Relaxed structures from a DFT study of an adlayer of EtCp on Si-terminated NiSi2(111)

They can include metastable forms and reference structures, such as a clean host or a free molecule. Learned potentials proposed many of the starting structures, and made any amorphous part.

A slab (C35H45Ni36Si72), relaxed in rev-vdW-DF2 with the first 54 atoms held:
188
Lattice="11.5344 0 0 -5.7672 9.9891 0 0 0 32.5" pbc="T T F"
Si 0 2.22 6
Si 3.845 2.22 6
Si 7.69 2.22 6
Si -1.922 5.55 6
Si 1.922 5.55 6
Si 5.767 5.55 6
Si -3.845 8.879 6
Si 0 8.879 6
Si 3.845 8.879 6
Ni 1.922 1.11 6.785
Ni 5.767 1.11 6.785
Ni 9.612 1.11 6.785
Ni 0 4.44 6.785
Ni 3.845 4.44 6.785
Ni 7.69 4.44 6.785
Ni -1.922 7.769 6.785
Ni 1.922 7.769 6.785
Ni 5.767 7.769 6.785
Si 0 0 7.57
Si 3.845 0 7.57
Si 7.69 0 7.57
Si -1.922 3.33 7.57
Si 1.922 3.33 7.57
Si 5.767 3.33 7.57
Si -3.845 6.659 7.57
Si 0 6.659 7.57
Si 3.845 6.659 7.57
Si 1.922 1.11 9.139
Si 5.767 1.11 9.139
Si 9.612 1.11 9.139
Si 0 4.44 9.139
Si 3.845 4.44 9.139
Si 7.69 4.44 9.139
Si -1.922 7.769 9.139
Si 1.922 7.769 9.139
Si 5.767 7.769 9.139
Ni 0 0 9.924
Ni 3.845 0 9.924
Ni 7.69 0 9.924
Ni -1.922 3.33 9.924
Ni 1.922 3.33 9.924
Ni 5.767 3.33 9.924
Ni -3.845 6.659 9.924
Ni 0 6.659 9.924
Ni 3.845 6.659 9.924
Si 0 2.22 10.709
Si 3.845 2.22 10.709
Si 7.69 2.22 10.709
Si -1.922 5.55 10.709
Si 1.922 5.55 10.709
Si 5.767 5.55 10.709
Si -3.845 8.879 10.709
Si 0 8.879 10.709
Si 3.845 8.879 10.709
Si -1.912 3.333 12.278
Si 1.971 3.312 12.285
Si 5.783 3.313 12.296
Si -3.814 6.638 12.29
Si 0.042 6.642 12.297
Si 3.883 6.622 12.293
Si -5.725 9.965 12.273
Si -1.886 9.961 12.294
Si 1.93 9.969 12.287
Ni 0.036 2.218 13.011
Ni -1.886 5.542 13.035
Ni 3.878 8.845 13.016
Ni -3.814 8.857 13.041
Ni 3.882 2.181 13.053
Ni 7.691 2.209 13.057
Ni 1.97 5.516 13.055
Ni 5.81 5.522 13.068
Ni 0.032 8.861 13.058
Si 9.643 1.09 13.639
Si 1.951 1.091 13.82
Si 0.036 4.438 13.844
Si 1.954 7.737 13.843
Si 5.795 7.739 13.85
Si 5.787 1.084 13.924
Si 3.895 4.401 13.879
Si 7.735 4.424 13.882
Si -1.887 7.754 13.852
Si 0.008 2.228 15.391
Si 3.883 8.854 15.422
Si 3.863 2.138 15.52
Si 7.641 2.231 15.521
Si -1.846 5.549 15.469
Si 2.003 5.514 15.509
Si 5.816 5.51 15.526
Si -3.791 8.847 15.463
Si 0.062 8.847 15.545
Ni 9.574 1.125 15.817
Ni 1.874 1.084 16.08
Ni 0.058 4.432 16.116
Ni 2.002 7.74 16.103
Ni -1.869 7.762 16.116
Ni 5.8 7.756 16.124
Ni 5.783 1.057 16.223
Ni 3.917 4.348 16.15
Ni 7.794 4.431 16.159
Si 11.45 0.031 16.823
Si 1.946 3.289 16.913
Si -3.798 6.655 16.888
Si -1.792 3.194 16.976
Si 3.881 6.606 17.012
Si 0.054 6.664 16.971
Si -2.001 9.965 17.017
Si 2.066 9.987 16.962
Si 5.848 3.308 17.09
C 10.469 0.611 18.383
C 9.018 0.084 18.63
C -1.217 2.129 18.682
H 7.452 2.834 18.714
H 5.126 5.646 18.718
H -0.26 2.628 18.905
H 1.196 5.955 18.912
C 4.208 6.247 18.9
C 0.264 6.558 18.895
H 3.238 9.003 18.89
C -2.342 9.922 18.936
C 6.48 3.303 18.962
H 11.05 0.227 19.249
H -3.045 7.768 19.191
H -1.251 4.907 19.269
H 7.261 5.418 19.337
H -1.307 9.72 19.28
H 2.844 4.5 19.432
C -3.205 8.814 19.439
H 3.237 2.152 19.475
H 5.295 8.147 19.462
H 1.206 8.556 19.462
C 2.852 1.142 19.603
C -0.844 5.861 19.594
H 5.424 1.438 19.692
C 6.68 4.574 19.711
C 3.259 5.466 19.727
C 0.438 7.813 19.669
C 8.621 0.943 19.76
C 9.376 2.077 19.836
C 4.56 7.402 19.755
C 5.707 2.465 19.904
C -4.091 9.312 20.34
C 1.846 0.768 20.444
H 7.828 0.677 20.462
H 8.755 3.957 20.643
C -1.249 6.618 20.65
C -0.443 7.835 20.712
C 9.365 3.088 20.942
C 6.069 4.474 20.923
C 3.067 6.098 20.924
C 3.876 7.312 20.929
H -4.796 8.725 20.93
C 5.446 3.161 21.049
H -0.026 1.505 21.132
H -1.147 3.479 21.072
H 1.29 2.687 21.196
H -2.055 6.372 21.344
C 1.045 1.626 21.371
H 0.09 9.741 21.511
H 6.037 5.257 21.683
C -0.593 8.907 21.748
H -1.62 9.315 21.689
H 3.926 8.029 21.752
H 1.901 4.596 21.886
H 4.265 1.682 22.014
C 2.174 5.653 22.043
H 1.226 6.214 21.983
H 7.805 2.201 22.173
C 4.622 2.704 22.212
C 8.84 2.551 22.271
H 3.717 3.337 22.259
H 9.456 1.712 22.633
C 1.24 1.272 22.852
H 0.949 0.228 23.048
H 8.85 3.341 23.038
H 2.288 1.389 23.159
C -0.337 8.429 23.183
H 0.705 8.101 23.313
C 2.775 5.838 23.44
H -0.99 7.582 23.445
H 0.62 1.918 23.492
H 3.734 5.308 23.54
H 6.148 2.028 23.627
C 5.326 2.756 23.573
H 2.961 6.9 23.659
H 5.753 3.752 23.772
H -0.531 9.238 23.904
H 2.093 5.455 24.214
H 4.62 2.527 24.385

A slab (C35H45Ni36Si72), relaxed in rev-vdW-DF2 with the first 54 atoms held:
188
Lattice="11.5344 0 0 -5.7672 9.9891 0 0 0 32.5" pbc="T T F"
Si 0 2.22 6
Si 3.845 2.22 6
Si 7.69 2.22 6
Si -1.922 5.55 6
Si 1.922 5.55 6
Si 5.767 5.55 6
Si -3.845 8.879 6
Si 0 8.879 6
Si 3.845 8.879 6
Ni 1.922 1.11 6.785
Ni 5.767 1.11 6.785
Ni 9.612 1.11 6.785
Ni 0 4.44 6.785
Ni 3.845 4.44 6.785
Ni 7.69 4.44 6.785
Ni -1.922 7.769 6.785
Ni 1.922 7.769 6.785
Ni 5.767 7.769 6.785
Si 0 0 7.57
Si 3.845 0 7.57
Si 7.69 0 7.57
Si -1.922 3.33 7.57
Si 1.922 3.33 7.57
Si 5.767 3.33 7.57
Si -3.845 6.659 7.57
Si 0 6.659 7.57
Si 3.845 6.659 7.57
Si 1.922 1.11 9.139
Si 5.767 1.11 9.139
Si 9.612 1.11 9.139
Si 0 4.44 9.139
Si 3.845 4.44 9.139
Si 7.69 4.44 9.139
Si -1.922 7.769 9.139
Si 1.922 7.769 9.139
Si 5.767 7.769 9.139
Ni 0 0 9.924
Ni 3.845 0 9.924
Ni 7.69 0 9.924
Ni -1.922 3.33 9.924
Ni 1.922 3.33 9.924
Ni 5.767 3.33 9.924
Ni -3.845 6.659 9.924
Ni 0 6.659 9.924
Ni 3.845 6.659 9.924
Si 0 2.22 10.709
Si 3.845 2.22 10.709
Si 7.69 2.22 10.709
Si -1.922 5.55 10.709
Si 1.922 5.55 10.709
Si 5.767 5.55 10.709
Si -3.845 8.879 10.709
Si 0 8.879 10.709
Si 3.845 8.879 10.709
Si 1.982 3.314 12.28
Si 5.807 3.313 12.304
Si 9.62 3.304 12.274
Si -3.832 6.644 12.288
Si 0.024 6.673 12.284
Si 3.889 6.656 12.289
Si -5.745 9.959 12.278
Si -1.889 9.977 12.302
Si 1.942 9.977 12.299
Ni 0.036 2.19 13.005
Ni -1.916 5.534 13.025
Ni 1.967 5.555 13.029
Ni -3.822 8.858 13.035
Ni 3.895 2.204 13.062
Ni 7.724 2.199 13.053
Ni 5.8 5.527 13.061
Ni 0.024 8.875 13.063
Ni 3.865 8.872 13.059
Si 0.026 4.425 13.611
Si 1.967 1.083 13.809
Si 9.646 1.101 13.849
Si -1.905 7.76 13.843
Si 5.812 1.1 13.897
Si 3.885 4.426 13.863
Si 7.708 4.418 13.892
Si 5.794 7.747 13.856
Si 1.949 7.775 13.881
Si 0.086 2.219 15.377
Si -1.899 5.54 15.437
Si 2.019 5.595 15.439
Si 3.953 2.221 15.55
Si 7.745 2.192 15.537
Si 5.85 5.52 15.53
Si -3.782 8.861 15.486
Si 3.893 8.907 15.48
Si 0.036 8.882 15.56
Ni 0.099 4.481 15.782
Ni 2.001 1.104 16.065
Ni 9.725 1.159 16.125
Ni 3.886 4.441 16.139
Ni -1.884 7.733 16.104
Ni 5.817 7.766 16.122
Ni 5.851 1.103 16.177
Ni 7.757 4.395 16.176
Ni 1.958 7.788 16.173
Si 0.077 0.02 16.898
Si 1.868 3.343 16.854
Si -1.739 3.421 16.875
Si 0.023 6.563 16.917
Si 3.892 6.675 16.872
Si 7.828 0.032 17.026
Si -1.873 9.983 16.967
Si 5.815 3.33 17.144
Si -3.791 6.627 17.053
C -0.662 4.034 18.383
C 0.757 3.414 18.548
C -0.386 5.552 18.613
H -3.078 9.023 18.719
H 0.682 2.35 18.811
H 6.375 5.868 18.797
C -2.255 9.764 18.849
H 4.404 2.574 18.868
C 8.057 0.037 18.972
C 5.22 3.312 19.042
H 3.954 5.213 19
H -1.279 6.087 18.98
C 7.29 6.481 18.956
H 2.803 7.812 19.181
H 6.251 8.484 19.216
H 6.991 0.006 19.288
H 2.182 1.551 19.322
H -1.199 3.707 19.3
H 8.543 2.225 19.437
H -0.646 8.288 19.438
C 3.037 8.834 19.461
C 8.813 1.179 19.576
C 1.338 4.29 19.587
C 4.642 4.586 19.563
C 0.701 5.489 19.636
C 6.92 7.743 19.646
C 2.981 0.902 19.653
C -1.214 9.17 19.716
H 8.567 4.788 19.784
C 8.183 5.796 19.931
H 1.14 7.52 20.127
H 6.555 1.869 20.201
C 6.052 2.829 20.186
H 2.181 4 20.217
C 9.836 0.701 20.346
C 4.047 9.235 20.273
C 0.881 6.579 20.637
H 0.315 1.304 20.695
C 5.09 4.799 20.824
H 4.738 8.574 20.794
C 3.61 0.923 20.858
C -4.015 7.776 20.867
C -1.171 9.839 20.91
C -0.682 1.457 21.148
H -0.886 2.538 21.098
C -3.225 6.567 21.055
H -0.113 6.773 21.072
C 5.947 3.699 21.234
H 2.9 6.189 21.328
H -0.949 4.91 21.535
H 4.876 5.663 21.454
H -4.083 8.588 21.594
H 3.416 1.635 21.662
C 1.892 6.308 21.741
H 6.43 0.104 21.972
H -0.014 8.486 22.087
C -0.291 9.548 22.09
H 8.111 2.255 22.156
H -2.376 4.123 22.21
C -1.694 4.971 22.339
H 1.644 5.39 22.296
C -2.45 6.294 22.311
H -1.75 7.134 22.475
H 1.922 7.146 22.454
C 10.935 1.008 22.614
C 6.508 3.663 22.623
H 5.447 9.935 22.689
H 7.042 4.616 22.778
C 7.419 2.492 22.978
H 9.972 1.137 23.128
H 0.16 1.592 23.154
H 6.844 1.585 23.192
H -3.144 6.348 23.172
H 5.663 3.704 23.337
H -1.167 4.835 23.296
C -0.924 9.899 23.439
H 4.637 0.987 23.528
H -1.878 9.368 23.576
H 8.016 2.719 23.873
H -0.258 9.619 24.269

A slab (C35H45Ni36Si72), relaxed in rev-vdW-DF2 with the first 54 atoms held:
188
Lattice="11.5344 0 0 -5.7672 9.9891 0 0 0 32.5" pbc="T T F"
Si 0 2.22 6
Si 3.845 2.22 6
Si 7.69 2.22 6
Si -1.922 5.55 6
Si 1.922 5.55 6
Si 5.767 5.55 6
Si -3.845 8.879 6
Si 0 8.879 6
Si 3.845 8.879 6
Ni 1.922 1.11 6.785
Ni 5.767 1.11 6.785
Ni 9.612 1.11 6.785
Ni 0 4.44 6.785
Ni 3.845 4.44 6.785
Ni 7.69 4.44 6.785
Ni -1.922 7.769 6.785
Ni 1.922 7.769 6.785
Ni 5.767 7.769 6.785
Si 0 0 7.57
Si 3.845 0 7.57
Si 7.69 0 7.57
Si -1.922 3.33 7.57
Si 1.922 3.33 7.57
Si 5.767 3.33 7.57
Si -3.845 6.659 7.57
Si 0 6.659 7.57
Si 3.845 6.659 7.57
Si 1.922 1.11 9.139
Si 5.767 1.11 9.139
Si 9.612 1.11 9.139
Si 0 4.44 9.139
Si 3.845 4.44 9.139
Si 7.69 4.44 9.139
Si -1.922 7.769 9.139
Si 1.922 7.769 9.139
Si 5.767 7.769 9.139
Ni 0 0 9.924
Ni 3.845 0 9.924
Ni 7.69 0 9.924
Ni -1.922 3.33 9.924
Ni 1.922 3.33 9.924
Ni 5.767 3.33 9.924
Ni -3.845 6.659 9.924
Ni 0 6.659 9.924
Ni 3.845 6.659 9.924
Si 0 2.22 10.709
Si 3.845 2.22 10.709
Si 7.69 2.22 10.709
Si -1.922 5.55 10.709
Si 1.922 5.55 10.709
Si 5.767 5.55 10.709
Si -3.845 8.879 10.709
Si 0 8.879 10.709
Si 3.845 8.879 10.709
Si -1.857 3.312 12.28
Si 1.965 3.308 12.302
Si 5.786 3.297 12.274
Si 3.853 6.643 12.288
Si -3.824 6.67 12.282
Si 0.044 6.652 12.285
Si -5.735 9.978 12.303
Si -1.898 9.97 12.296
Si 1.951 9.96 12.279
Ni 3.888 2.19 13.047
Ni 7.744 2.187 13.019
Ni 5.771 5.527 13.016
Ni -1.879 5.556 13.025
Ni 3.867 8.86 13.04
Ni 0.054 2.204 13.066
Ni 1.948 5.521 13.064
Ni -3.818 8.874 13.066
Ni 0.026 8.867 13.053
Si 7.718 4.425 13.613
Si 5.815 1.095 13.834
Si 5.783 7.754 13.822
Si 1.97 1.101 13.893
Si 9.674 1.078 13.852
Si 0.031 4.423 13.871
Si 3.859 4.409 13.878
Si 1.953 7.742 13.857
Si -1.889 7.769 13.868
Si 7.817 2.193 15.402
Si 5.791 5.512 15.414
Si -1.83 5.588 15.432
Si 3.919 2.168 15.515
Si 1.987 5.507 15.527
Si 3.916 8.848 15.503
Si -3.806 8.878 15.549
Si 0.068 8.885 15.466
Si 0.109 2.216 15.554
Ni 7.797 4.454 15.785
Ni 5.91 1.138 16.099
Ni 9.725 1.078 16.13
Ni 1.975 7.747 16.125
Ni 5.817 7.708 16.073
Ni 2.019 1.099 16.172
Ni 0.014 4.443 16.151
Ni 3.899 4.368 16.155
Ni -1.874 7.781 16.157
Si 5.952 3.4 16.842
Si 9.539 3.321 16.945
Si 7.733 6.559 16.856
Si 0.034 6.665 16.914
Si 2.005 9.98 16.924
Si 3.908 6.597 17.01
Si -5.667 9.952 17
Si -1.764 9.986 16.972
Si 1.935 3.338 17.119
C 7.001 4.045 18.355
C 7.328 5.572 18.54
C 8.372 3.379 18.636
H 0.296 2.779 18.715
H 4.893 8.777 18.748
H 2.505 5.921 18.754
C 4.263 0.108 18.893
H 8.266 2.314 18.898
H 4.277 2.393 18.944
H 6.438 6.127 18.886
C 3.484 6.421 18.911
C 5.626 9.605 18.892
C 1.226 3.323 18.989
H -2.541 9.891 19.233
C 4.737 1.468 19.286
H 6.396 3.801 19.251
H 0.285 5.378 19.346
H 2.681 8.507 19.325
H 9.85 1.201 19.403
H -4.138 8.283 19.473
H 4.563 4.544 19.595
C 8.358 5.5 19.604
H -0.625 8.094 19.557
C -0.56 9.182 19.593
C 10.719 0.637 19.733
C 8.864 4.245 19.747
C 0.929 4.584 19.727
C 3.297 7.679 19.674
H 2.319 1.512 19.788
C 4.327 5.584 19.805
C -4.816 9.086 19.763
C 2.014 2.534 19.962
C 5.783 1.339 20.142
H -2.955 6.339 20.263
C 0.289 9.92 20.372
H 6.342 2.149 20.609
H -0.922 3.402 20.674
C -0.217 0.668 20.95
C -1.95 3.698 20.936
C 3.973 7.583 20.85
C 1.503 4.536 20.968
C 4.601 6.276 20.951
C -4.886 9.7 20.983
C 2.191 3.257 21.097
H 9.07 2.755 21.212
H 2.246 9.879 21.232
H 6.541 4.223 21.412
H 1.348 8.364 21.38
H -2.308 8.498 21.353
C 1.243 9.455 21.425
H 4.032 8.349 21.624
H -0.494 1.301 21.794
H -1.43 5.581 21.907
H 0.534 6.191 21.908
H 2.283 6.271 21.92
H 2.735 2.925 21.982
H 4.938 3.685 21.964
C 1.439 5.577 22.048
H -3.552 7.413 22.026
C -1.935 4.634 22.14
C 5.77 4.371 22.183
C 5.299 5.82 22.196
C -3.038 8.374 22.168
C -4.033 9.527 22.204
H 2.273 0.489 22.381
H 6.152 6.494 22.397
H 8.577 4.874 22.468
C 0.794 9.878 22.832
H 6.479 0.984 22.917
H -1.407 4.172 22.985
H 4.61 5.98 23.048
H -2.473 8.313 23.11
H -4.703 9.416 23.078
H -0.191 9.45 23.074
H 6.204 4.085 23.152
C 1.485 5.017 23.473
H 0.705 4.261 23.643
H 1.514 9.533 23.59
H 2.456 4.543 23.683
H 1.344 5.821 24.21

A slab (C42H54Ni36Si72), relaxed in rev-vdW-DF2 with the first 54 atoms held:
204
Lattice="11.5344 0 0 -5.7672 9.9891 0 0 0 32.5" pbc="T T F"
Si 0 2.22 6
Si 3.845 2.22 6
Si 7.69 2.22 6
Si -1.922 5.55 6
Si 1.922 5.55 6
Si 5.767 5.55 6
Si -3.845 8.879 6
Si 0 8.879 6
Si 3.845 8.879 6
Ni 1.922 1.11 6.785
Ni 5.767 1.11 6.785
Ni 9.612 1.11 6.785
Ni 0 4.44 6.785
Ni 3.845 4.44 6.785
Ni 7.69 4.44 6.785
Ni -1.922 7.769 6.785
Ni 1.922 7.769 6.785
Ni 5.767 7.769 6.785
Si 0 0 7.57
Si 3.845 0 7.57
Si 7.69 0 7.57
Si -1.922 3.33 7.57
Si 1.922 3.33 7.57
Si 5.767 3.33 7.57
Si -3.845 6.659 7.57
Si 0 6.659 7.57
Si 3.845 6.659 7.57
Si 1.922 1.11 9.139
Si 5.767 1.11 9.139
Si 9.612 1.11 9.139
Si 0 4.44 9.139
Si 3.845 4.44 9.139
Si 7.69 4.44 9.139
Si -1.922 7.769 9.139
Si 1.922 7.769 9.139
Si 5.767 7.769 9.139
Ni 0 0 9.924
Ni 3.845 0 9.924
Ni 7.69 0 9.924
Ni -1.922 3.33 9.924
Ni 1.922 3.33 9.924
Ni 5.767 3.33 9.924
Ni -3.845 6.659 9.924
Ni 0 6.659 9.924
Ni 3.845 6.659 9.924
Si 0 2.22 10.709
Si 3.845 2.22 10.709
Si 7.69 2.22 10.709
Si -1.922 5.55 10.709
Si 1.922 5.55 10.709
Si 5.767 5.55 10.709
Si -3.845 8.879 10.709
Si 0 8.879 10.709
Si 3.845 8.879 10.709
Si -1.903 3.329 12.296
Si 1.945 3.342 12.284
Si 5.829 3.318 12.302
Si -3.809 6.62 12.291
Si 0.03 6.627 12.295
Si 3.874 6.635 12.305
Si -5.751 9.968 12.276
Si -1.866 9.958 12.268
Si 1.965 9.968 12.297
Ni 0.007 2.223 13.034
Ni 3.897 2.212 13.005
Ni 5.808 5.526 13.048
Ni -3.799 8.84 13.003
Ni 0.044 8.84 13.014
Ni 3.883 8.858 13.046
Ni 7.753 2.195 13.1
Ni -1.89 5.529 13.057
Ni 1.944 5.535 13.069
Si 1.952 1.092 13.593
Si 5.811 1.076 13.783
Si 3.885 4.435 13.839
Si -1.874 7.735 13.841
Si 5.813 7.738 13.842
Si 9.668 1.078 13.884
Si 0.018 4.437 13.905
Si 7.73 4.431 13.899
Si 1.963 7.749 13.852
Si 3.907 2.23 15.389
Si -3.755 8.841 15.376
Si 0.081 8.81 15.449
Si 7.758 2.186 15.537
Si 0.006 2.263 15.452
Si 5.812 5.541 15.539
Si 3.923 8.821 15.471
Si 1.942 5.544 15.555
Si -1.899 5.563 15.572
Ni 1.932 1.143 15.759
Ni 5.793 1.043 16.027
Ni 3.872 4.426 16.102
Ni -1.851 7.777 16.114
Ni 2.009 7.768 16.121
Ni 5.865 7.762 16.114
Ni 9.752 1.016 16.19
Ni 0.015 4.426 16.199
Ni 7.716 4.427 16.178
Si 3.79 0.067 16.764
Si 1.99 3.218 16.941
Si 5.744 3.247 16.93
Si -5.521 9.955 16.861
Si 3.915 6.656 16.995
Si 1.901 9.977 16.97
Si 9.599 3.32 17.054
Si -3.776 6.717 17.144
Si 0.071 6.683 17.057
C 9.832 0.867 18.212
C 2.77 0.668 18.296
H 7.111 2.266 18.442
C 1.362 0.062 18.541
C 2.539 2.174 18.595
C 8.551 0.219 18.737
H 10.634 0.311 18.717
H 5.297 5.978 18.711
C 9.86 2.293 18.76
H 3.486 2.674 18.844
C 6.16 2.724 18.761
H 1.484 6.056 18.782
H -1.563 8.235 18.808
H -4.36 8.982 18.793
C 4.307 6.449 18.894
H -0.645 2.605 19.003
C 0.48 6.513 18.965
H 2.952 9.148 18.994
H -2.683 5.87 19.074
C -3.298 6.801 19.107
H 3.343 0.323 19.173
H 6.997 4.722 19.244
H 3.184 4.522 19.296
H -0.662 4.587 19.337
H 5.215 0.754 19.372
C -2.363 7.904 19.463
C 5.436 1.785 19.643
C 6.421 3.886 19.612
H 5.115 8.458 19.606
C 0.959 0.875 19.714
C -0.31 5.529 19.749
C 3.474 5.497 19.671
H 1.267 8.527 19.71
C 1.637 2.049 19.781
C 4.479 7.603 19.822
C 8.275 1.039 19.944
C 0.703 7.625 19.931
C 9.007 2.187 19.982
C 7.371 6.722 20.331
H 0.256 0.532 20.469
H 6.543 6.048 20.493
H 7.605 0.711 20.74
H 1.137 3.939 20.661
C -2.613 8.344 20.719
C 5.857 3.692 20.834
H 8.716 4.128 20.841
C 5.268 2.362 20.874
C 1.65 3 20.933
C 3.233 6.017 20.9
C -0.447 5.979 21.023
C 3.863 7.327 21.009
C 9.145 3.15 21.122
H 2.699 3.296 21.099
C 0.203 7.273 21.152
H -2.071 9.134 21.236
H -1.312 3.345 21.253
C -3.703 7.577 21.288
H 9.978 0.137 21.54
H 5.861 4.394 21.668
H 2.66 5.546 21.699
H 3.719 1.248 21.841
H -0.968 5.468 21.833
H 5.685 9.228 21.96
C 4.685 1.713 22.103
H 0.025 2.128 22.122
C 1.069 2.448 22.233
C 3.84 8.126 22.276
H 0.906 8.915 22.328
C 4.647 9.413 22.254
H 5.339 0.876 22.407
H 7.474 2.509 22.367
C 0.252 8.035 22.442
C 8.554 2.687 22.451
H 2.796 8.364 22.528
H 1.639 1.574 22.585
C -4.132 7.601 22.725
H -0.753 8.439 22.664
H 9.025 1.758 22.798
H 6.363 7.247 22.801
H 1.099 3.214 23.024
H 3.866 3.511 23.046
H 4.184 7.474 23.102
H -4.109 8.633 23.118
H 8.708 3.45 23.229
H 4.659 9.889 23.247
C 4.501 2.648 23.299
H -3.273 5.672 23.256
H 1.677 6.739 23.495
C -3.25 6.712 23.614
H -2.204 7.047 23.604
C 0.687 7.189 23.647
H 5.466 3.04 23.655
H -0.022 6.368 23.829
H 4.027 2.117 24.138
H 0.728 7.801 24.561
H -3.6 6.727 24.657

A slab (C42H54Ni36Si72), relaxed in rev-vdW-DF2 with the first 54 atoms held:
204
Lattice="11.5344 0 0 -5.7672 9.9891 0 0 0 32.5" pbc="T T F"
Si 0 2.22 6
Si 3.845 2.22 6
Si 7.69 2.22 6
Si -1.922 5.55 6
Si 1.922 5.55 6
Si 5.767 5.55 6
Si -3.845 8.879 6
Si 0 8.879 6
Si 3.845 8.879 6
Ni 1.922 1.11 6.785
Ni 5.767 1.11 6.785
Ni 9.612 1.11 6.785
Ni 0 4.44 6.785
Ni 3.845 4.44 6.785
Ni 7.69 4.44 6.785
Ni -1.922 7.769 6.785
Ni 1.922 7.769 6.785
Ni 5.767 7.769 6.785
Si 0 0 7.57
Si 3.845 0 7.57
Si 7.69 0 7.57
Si -1.922 3.33 7.57
Si 1.922 3.33 7.57
Si 5.767 3.33 7.57
Si -3.845 6.659 7.57
Si 0 6.659 7.57
Si 3.845 6.659 7.57
Si 1.922 1.11 9.139
Si 5.767 1.11 9.139
Si 9.612 1.11 9.139
Si 0 4.44 9.139
Si 3.845 4.44 9.139
Si 7.69 4.44 9.139
Si -1.922 7.769 9.139
Si 1.922 7.769 9.139
Si 5.767 7.769 9.139
Ni 0 0 9.924
Ni 3.845 0 9.924
Ni 7.69 0 9.924
Ni -1.922 3.33 9.924
Ni 1.922 3.33 9.924
Ni 5.767 3.33 9.924
Ni -3.845 6.659 9.924
Ni 0 6.659 9.924
Ni 3.845 6.659 9.924
Si 0 2.22 10.709
Si 3.845 2.22 10.709
Si 7.69 2.22 10.709
Si -1.922 5.55 10.709
Si 1.922 5.55 10.709
Si 5.767 5.55 10.709
Si -3.845 8.879 10.709
Si 0 8.879 10.709
Si 3.845 8.879 10.709
Si -1.911 3.328 12.28
Si 1.968 3.327 12.286
Si 5.782 3.324 12.296
Si -3.804 6.622 12.298
Si 0.029 6.644 12.297
Si 3.884 6.626 12.286
Si -5.693 9.949 12.279
Si -1.876 9.984 12.298
Si 1.93 9.971 12.283
Ni 0.048 2.208 12.996
Ni 1.964 5.538 13.037
Ni 3.894 8.846 13.001
Ni 3.875 2.221 13.062
Ni 7.683 2.216 13.055
Ni -1.886 5.523 13.056
Ni 5.801 5.528 13.05
Ni -3.762 8.83 13.065
Ni 0.024 8.863 13.056
Si 9.645 1.094 13.592
Si 1.963 1.086 13.795
Si 0.056 4.424 13.834
Si 5.814 7.738 13.825
Si 1.964 7.753 13.818
Si 5.775 1.093 13.892
Si 3.889 4.433 13.901
Si 7.711 4.433 13.891
Si -1.85 7.719 13.904
Si 0.027 2.202 15.379
Si 3.906 8.88 15.388
Si 3.831 2.231 15.526
Si 7.59 2.258 15.515
Si -1.853 5.466 15.495
Si 2.017 5.541 15.473
Si 5.784 5.555 15.549
Si -3.71 8.786 15.482
Si 0.07 8.86 15.504
Ni 9.537 1.166 15.755
Ni 1.9 1.036 16.043
Ni 0.102 4.375 16.101
Ni 2.032 7.79 16.074
Ni 5.836 7.803 16.085
Ni 5.724 1.071 16.18
Ni 3.889 4.45 16.19
Ni 7.722 4.455 16.178
Ni -1.761 7.638 16.217
Si 11.41 0.088 16.758
Si 7.805 0.038 16.906
Si -1.856 3.231 16.901
Si 0.228 6.56 16.935
Si 1.983 3.24 17.047
Si 7.672 6.654 17.03
Si -1.995 9.979 16.972
Si 5.77 3.306 17.104
Si 3.914 6.741 17.107
C -1.861 7.646 18.223
C 10.375 0.703 18.286
C 8.952 0.146 18.574
H 3.434 2.203 18.577
C 10.208 2.215 18.556
H 1.802 5.916 18.553
H -0.993 7.223 18.709
H 6.128 8.286 18.679
C -1.942 9.087 18.724
H -0.357 2.675 18.792
H 7.233 2.707 18.785
C 0.821 6.363 18.801
C -3.042 6.889 18.816
C 2.476 2.672 18.886
H 3.219 9.075 18.861
C 6.206 3.069 19.008
H 4.97 5.898 19.029
H -0.934 9.406 19.046
H 1.291 0.763 19.145
H -2.763 5.85 19.061
C 4.405 6.857 19.054
H 10.947 0.361 19.163
H -0.257 4.444 19.31
H 1.447 8.491 19.345
C 5.348 7.967 19.361
H 5.339 1.043 19.571
C 1.598 1.707 19.582
H 6.78 5.192 19.57
C -0.008 5.449 19.622
C 0.908 7.594 19.632
C 8.565 1.022 19.707
C 9.295 2.17 19.735
H 3.42 4.518 19.723
C 5.529 2.07 19.871
C 2.707 3.723 19.888
C 6.29 4.271 19.873
C -2.829 8.958 19.907
C -3.348 7.706 20.032
C 3.561 6.816 20.288
H 7.79 0.758 20.429
H 8.858 4.152 20.38
H 2.781 6.096 20.489
C 5.089 8.475 20.59
H -2.895 9.729 20.674
C 1.316 2.182 20.827
C 9.335 3.237 20.78
C -0.369 6.081 20.772
C 0.204 7.419 20.791
H -1.14 3.501 20.929
C 2.011 3.449 21.033
C 5.268 2.608 21.097
C 5.732 3.993 21.083
H 5.622 9.303 21.057
H 6.677 6.676 21.177
C 4.013 7.723 21.201
C -3.844 7.082 21.307
H -3.202 6.198 21.489
H 0.681 1.688 21.566
H -0.988 5.663 21.566
H -0.907 8.996 21.677
H 5.654 4.684 21.926
C 0.012 8.422 21.887
H 0.836 9.155 21.852
H 4.276 0.936 21.966
H 7.693 2.523 22.019
C 8.724 2.876 22.127
H 1.498 5.232 22.084
C 4.639 1.927 22.277
C 1.98 4.263 22.3
H -4.461 8.857 22.434
C -3.809 7.98 22.543
H 9.31 2.088 22.623
H 3.746 2.492 22.579
H 3.014 4.515 22.6
C 3.583 7.83 22.633
H 2.797 9.862 22.561
H -2.795 8.349 22.747
H 8.705 3.754 22.792
H 2.621 7.311 22.751
H 4.467 9.762 23.144
H 0.182 3.435 23.221
C 3.488 9.259 23.167
H 6.418 1.14 23.295
H 4.305 7.269 23.259
C -0.106 7.825 23.294
H -0.976 7.156 23.374
H -4.149 7.422 23.429
C 5.551 1.784 23.503
C 1.242 3.607 23.467
H 0.783 7.239 23.568
H 1.682 2.634 23.738
H 5.935 2.762 23.832
H -0.231 8.62 24.044
H 3.132 9.272 24.208
H 4.995 1.343 24.344
H 1.275 4.25 24.359
